Relaxed structures from a DFT study of Ru(cyclo[CCHCHCHCH])Cp adsorbed on Al-terminated RuAl(100)

They can include metastable forms and reference structures, such as a clean host or a free molecule. Learned potentials proposed many of the starting structures, and made any amorphous part.

A slab (Al72C10H9Ru55), relaxed in rev-vdW-DF2 with the first 72 atoms held:
146
Lattice="12.6974 0 0 0 12.6974 0 0 0 27.5" pbc="T T F"
Al 0 0 6
Al 4.233 0 6
Al 8.465 0 6
Al 2.116 2.116 6
Al 6.349 2.116 6
Al 10.581 2.116 6
Al 0 4.233 6
Al 4.233 4.233 6
Al 8.465 4.233 6
Al 2.116 6.349 6
Al 6.349 6.349 6
Al 10.581 6.349 6
Al 0 8.465 6
Al 4.233 8.465 6
Al 8.465 8.465 6
Al 2.116 10.581 6
Al 6.349 10.581 6
Al 10.581 10.581 6
Ru 2.116 0 7.496
Ru 6.349 0 7.496
Ru 10.581 0 7.496
Ru 0 2.116 7.496
Ru 4.233 2.116 7.496
Ru 8.465 2.116 7.496
Ru 2.116 4.233 7.496
Ru 6.349 4.233 7.496
Ru 10.581 4.233 7.496
Ru 0 6.349 7.496
Ru 4.233 6.349 7.496
Ru 8.465 6.349 7.496
Ru 2.116 8.465 7.496
Ru 6.349 8.465 7.496
Ru 10.581 8.465 7.496
Ru 0 10.581 7.496
Ru 4.233 10.581 7.496
Ru 8.465 10.581 7.496
Al 0 0 8.993
Al 4.233 0 8.993
Al 8.465 0 8.993
Al 2.116 2.116 8.993
Al 6.349 2.116 8.993
Al 10.581 2.116 8.993
Al 0 4.233 8.993
Al 4.233 4.233 8.993
Al 8.465 4.233 8.993
Al 2.116 6.349 8.993
Al 6.349 6.349 8.993
Al 10.581 6.349 8.993
Al 0 8.465 8.993
Al 4.233 8.465 8.993
Al 8.465 8.465 8.993
Al 2.116 10.581 8.993
Al 6.349 10.581 8.993
Al 10.581 10.581 8.993
Ru 2.116 0 10.489
Ru 6.349 0 10.489
Ru 10.581 0 10.489
Ru 0 2.116 10.489
Ru 4.233 2.116 10.489
Ru 8.465 2.116 10.489
Ru 2.116 4.233 10.489
Ru 6.349 4.233 10.489
Ru 10.581 4.233 10.489
Ru 0 6.349 10.489
Ru 4.233 6.349 10.489
Ru 8.465 6.349 10.489
Ru 2.116 8.465 10.489
Ru 6.349 8.465 10.489
Ru 10.581 8.465 10.489
Ru 0 10.581 10.489
Ru 4.233 10.581 10.489
Ru 8.465 10.581 10.489
Al 0.001 4.235 11.95
Al 8.467 0.01 11.959
Al 2.118 2.115 11.95
Al 6.353 2.132 11.961
Al 10.575 2.111 11.956
Al 4.237 4.236 11.958
Al 8.46 4.233 11.971
Al 6.352 6.325 11.962
Al 10.58 6.345 11.957
Al 2.121 6.356 11.962
Al 0.008 8.471 11.974
Al 4.213 8.472 11.962
Al 8.48 8.46 11.951
Al 2.111 10.573 11.978
Al 6.338 10.591 11.956
Al 10.593 10.576 11.967
Al 4.223 12.693 11.954
Al 12.696 12.687 11.959
Ru 6.359 8.448 13.425
Ru 8.46 10.576 13.425
Ru 2.111 -0.001 13.525
Ru 6.343 0.009 13.485
Ru 0.003 2.117 13.522
Ru 4.229 2.117 13.53
Ru 2.116 4.232 13.526
Ru 10.584 4.226 13.515
Ru 6.348 4.256 13.55
Ru 0.005 6.346 13.534
Ru 4.254 6.363 13.527
Ru 8.449 6.39 13.547
Ru 10.559 8.457 13.52
Ru 10.571 12.679 13.515
Ru 8.463 2.09 13.562
Ru 2.145 8.464 13.569
Ru 4.268 10.576 13.563
Ru 12.66 10.577 13.584
Al 12.677 0.005 14.777
Al 2.116 2.112 14.776
Al 6.348 2.121 14.774
Al 10.585 2.095 14.764
Al 4.236 4.247 14.772
Al 8.468 4.246 14.764
Al 12.694 4.231 14.776
Al 2.141 6.346 14.778
Al 10.569 6.347 14.761
Al 12.688 8.459 14.781
Al 2.125 10.584 14.781
Al 4.243 12.691 14.77
Al 6.347 6.389 14.937
Al 4.334 8.467 14.851
Al 8.405 8.564 14.924
Al 10.467 10.545 14.905
Al 6.434 10.584 14.872
Al 8.433 12.614 14.856
Ru 8.434 10.631 16.55
C 7.142 8.961 16.894
C 7.477 7.595 17.049
H 8.489 7.188 17.062
C 5.707 9.008 17.124
H 9.16 0.876 17.197
C 6.288 6.783 17.179
H 5.124 9.926 17.221
C 5.199 7.713 17.31
H 11.165 11.758 17.366
H 6.268 5.77 17.59
H 4.181 7.45 17.601
C 9.06 12.551 17.567
C 10.137 11.593 17.684
C 7.921 12.026 18.264
C 9.66 10.479 18.441
H 6.964 12.523 18.396
H 10.234 9.603 18.73
C 8.29 10.744 18.771
H 7.637 10.075 19.324

A slab (Al72C10H9Ru55), relaxed in rev-vdW-DF2 with the first 72 atoms held:
146
Lattice="12.6974 0 0 0 12.6974 0 0 0 27.5" pbc="T T F"
Al 0 0 6
Al 4.233 0 6
Al 8.465 0 6
Al 2.116 2.116 6
Al 6.349 2.116 6
Al 10.581 2.116 6
Al 0 4.233 6
Al 4.233 4.233 6
Al 8.465 4.233 6
Al 2.116 6.349 6
Al 6.349 6.349 6
Al 10.581 6.349 6
Al 0 8.465 6
Al 4.233 8.465 6
Al 8.465 8.465 6
Al 2.116 10.581 6
Al 6.349 10.581 6
Al 10.581 10.581 6
Ru 2.116 0 7.496
Ru 6.349 0 7.496
Ru 10.581 0 7.496
Ru 0 2.116 7.496
Ru 4.233 2.116 7.496
Ru 8.465 2.116 7.496
Ru 2.116 4.233 7.496
Ru 6.349 4.233 7.496
Ru 10.581 4.233 7.496
Ru 0 6.349 7.496
Ru 4.233 6.349 7.496
Ru 8.465 6.349 7.496
Ru 2.116 8.465 7.496
Ru 6.349 8.465 7.496
Ru 10.581 8.465 7.496
Ru 0 10.581 7.496
Ru 4.233 10.581 7.496
Ru 8.465 10.581 7.496
Al 0 0 8.993
Al 4.233 0 8.993
Al 8.465 0 8.993
Al 2.116 2.116 8.993
Al 6.349 2.116 8.993
Al 10.581 2.116 8.993
Al 0 4.233 8.993
Al 4.233 4.233 8.993
Al 8.465 4.233 8.993
Al 2.116 6.349 8.993
Al 6.349 6.349 8.993
Al 10.581 6.349 8.993
Al 0 8.465 8.993
Al 4.233 8.465 8.993
Al 8.465 8.465 8.993
Al 2.116 10.581 8.993
Al 6.349 10.581 8.993
Al 10.581 10.581 8.993
Ru 2.116 0 10.489
Ru 6.349 0 10.489
Ru 10.581 0 10.489
Ru 0 2.116 10.489
Ru 4.233 2.116 10.489
Ru 8.465 2.116 10.489
Ru 2.116 4.233 10.489
Ru 6.349 4.233 10.489
Ru 10.581 4.233 10.489
Ru 0 6.349 10.489
Ru 4.233 6.349 10.489
Ru 8.465 6.349 10.489
Ru 2.116 8.465 10.489
Ru 6.349 8.465 10.489
Ru 10.581 8.465 10.489
Ru 0 10.581 10.489
Ru 4.233 10.581 10.489
Ru 8.465 10.581 10.489
Al -0.001 4.24 11.931
Al 4.23 0.008 11.965
Al 8.466 0.007 11.964
Al 2.139 2.1 11.953
Al 6.348 2.114 11.973
Al 10.559 2.1 11.952
Al 4.25 4.229 11.955
Al 8.447 4.23 11.955
Al 2.123 6.366 11.962
Al 6.349 6.352 11.97
Al 10.575 6.365 11.962
Al 0 8.475 11.973
Al 4.233 8.461 11.961
Al 8.465 8.461 11.961
Al 2.107 10.585 11.972
Al 6.349 10.582 11.954
Al 10.59 10.584 11.971
Al 0.001 12.666 11.968
Ru 0.001 2.129 13.425
Ru 2.122 4.232 13.437
Ru 10.573 4.232 13.438
Ru 0.001 6.329 13.432
Ru 6.348 0.002 13.538
Ru 6.349 4.232 13.519
Ru 10.588 8.45 13.534
Ru 2.111 8.451 13.533
Ru 6.349 8.468 13.538
Ru 4.234 10.584 13.525
Ru 8.463 10.583 13.525
Ru 2.111 0.02 13.555
Ru 10.585 0.017 13.552
Ru 4.201 2.118 13.586
Ru 8.493 2.117 13.583
Ru 4.201 6.349 13.56
Ru 8.497 6.349 13.562
Ru 0 10.56 13.587
Al -0.001 0.051 14.795
Al 6.347 2.125 14.779
Al 10.685 2.172 14.846
Al 4.211 4.243 14.77
Al 8.486 4.241 14.771
Al 12.695 4.245 14.799
Al 6.349 6.343 14.769
Al 4.215 8.466 14.784
Al 8.483 8.466 14.784
Al 2.12 10.575 14.781
Al 6.349 10.582 14.783
Al 10.578 10.573 14.781
Al 4.225 12.694 14.795
Al 8.472 12.693 14.794
Al 2.006 2.179 14.864
Al 2.028 6.296 14.919
Al 10.672 6.295 14.919
Al 0.002 8.347 14.861
Ru 0.003 6.184 16.539
C 0.021 3.986 16.828
C 1.165 3.145 17.104
C 11.585 3.145 17.125
H 0.011 9.259 17.14
H 2.192 3.516 17.152
H 10.554 3.506 17.164
C 0.003 8.221 17.489
C 0.733 1.87 17.572
C 12.024 1.87 17.582
H 2.196 7.813 17.838
H 10.496 7.833 17.793
H 1.378 1.06 17.911
H 11.383 1.058 17.927
C 11.524 7.504 17.929
C 1.163 7.494 17.954
C 0.705 6.334 18.635
C 11.957 6.34 18.621
H 1.328 5.571 19.095
H 11.318 5.583 19.069

A slab (Al72C10H9Ru55), relaxed in rev-vdW-DF2 with the first 72 atoms held:
146
Lattice="12.6974 0 0 0 12.6974 0 0 0 27.5" pbc="T T F"
Al 0 0 6
Al 4.233 0 6
Al 8.465 0 6
Al 2.116 2.116 6
Al 6.349 2.116 6
Al 10.581 2.116 6
Al 0 4.233 6
Al 4.233 4.233 6
Al 8.465 4.233 6
Al 2.116 6.349 6
Al 6.349 6.349 6
Al 10.581 6.349 6
Al 0 8.465 6
Al 4.233 8.465 6
Al 8.465 8.465 6
Al 2.116 10.581 6
Al 6.349 10.581 6
Al 10.581 10.581 6
Ru 2.116 0 7.496
Ru 6.349 0 7.496
Ru 10.581 0 7.496
Ru 0 2.116 7.496
Ru 4.233 2.116 7.496
Ru 8.465 2.116 7.496
Ru 2.116 4.233 7.496
Ru 6.349 4.233 7.496
Ru 10.581 4.233 7.496
Ru 0 6.349 7.496
Ru 4.233 6.349 7.496
Ru 8.465 6.349 7.496
Ru 2.116 8.465 7.496
Ru 6.349 8.465 7.496
Ru 10.581 8.465 7.496
Ru 0 10.581 7.496
Ru 4.233 10.581 7.496
Ru 8.465 10.581 7.496
Al 0 0 8.993
Al 4.233 0 8.993
Al 8.465 0 8.993
Al 2.116 2.116 8.993
Al 6.349 2.116 8.993
Al 10.581 2.116 8.993
Al 0 4.233 8.993
Al 4.233 4.233 8.993
Al 8.465 4.233 8.993
Al 2.116 6.349 8.993
Al 6.349 6.349 8.993
Al 10.581 6.349 8.993
Al 0 8.465 8.993
Al 4.233 8.465 8.993
Al 8.465 8.465 8.993
Al 2.116 10.581 8.993
Al 6.349 10.581 8.993
Al 10.581 10.581 8.993
Ru 2.116 0 10.489
Ru 6.349 0 10.489
Ru 10.581 0 10.489
Ru 0 2.116 10.489
Ru 4.233 2.116 10.489
Ru 8.465 2.116 10.489
Ru 2.116 4.233 10.489
Ru 6.349 4.233 10.489
Ru 10.581 4.233 10.489
Ru 0 6.349 10.489
Ru 4.233 6.349 10.489
Ru 8.465 6.349 10.489
Ru 2.116 8.465 10.489
Ru 6.349 8.465 10.489
Ru 10.581 8.465 10.489
Ru 0 10.581 10.489
Ru 4.233 10.581 10.489
Ru 8.465 10.581 10.489
Al 10.575 2.118 11.931
Al 4.226 0.009 11.972
Al 2.147 2.115 11.969
Al 6.339 2.116 11.973
Al 4.232 4.223 11.971
Al 8.449 4.239 11.963
Al 0.016 4.253 11.951
Al 2.11 6.348 11.963
Al 6.354 6.348 11.962
Al 10.583 6.365 11.955
Al 0.003 8.467 11.972
Al 4.231 8.465 11.954
Al 8.462 8.463 11.97
Al 2.108 10.584 11.965
Al 6.352 10.581 11.96
Al 10.585 10.563 11.955
Al 0.017 12.675 11.954
Al 8.447 12.69 11.961
Ru 8.485 2.113 13.432
Ru 12.684 2.112 13.428
Ru 10.582 4.24 13.442
Ru 10.581 12.692 13.434
Ru 6.361 0.004 13.531
Ru 2.103 4.229 13.549
Ru 6.365 4.225 13.535
Ru 4.231 6.351 13.525
Ru 2.115 8.466 13.538
Ru 6.346 8.464 13.538
Ru 10.581 8.463 13.519
Ru 4.229 10.579 13.525
Ru 2.093 0.005 13.558
Ru 4.254 2.116 13.586
Ru 0 6.324 13.579
Ru 8.465 6.315 13.564
Ru 8.464 10.611 13.558
Ru 12.695 10.615 13.588
Al 2.065 2.118 14.796
Al 10.568 2.122 14.802
Al 12.647 4.134 14.829
Al 4.242 4.235 14.781
Al 2.121 6.342 14.792
Al 6.348 6.33 14.785
Al 10.574 6.327 14.773
Al 4.232 8.465 14.783
Al 8.471 8.464 14.769
Al 12.688 8.469 14.779
Al 2.119 10.589 14.796
Al 6.347 10.598 14.783
Al 10.57 10.601 14.766
Al 4.237 12.694 14.78
Al 8.515 0.084 14.917
Al 12.63 0.111 14.88
Al 6.466 2.112 14.861
Al 8.521 4.137 14.922
Ru 8.627 2.102 16.54
C 10.824 2.038 16.829
C 11.65 0.874 17.08
H 5.553 2.117 17.14
H 11.26 12.552 17.128
C 11.678 3.149 17.156
H 11.339 4.188 17.193
C 6.59 2.119 17.489
C 0.231 1.28 17.565
C 0.249 2.686 17.602
H 6.993 4.321 17.786
H 6.984 12.622 17.846
H 1.03 0.617 17.896
C 7.316 3.292 17.925
C 7.31 0.956 17.959
H 1.071 3.308 17.957
C 8.473 1.409 18.638
C 8.477 2.854 18.619
H 9.232 0.782 19.098
H 9.237 3.489 19.066
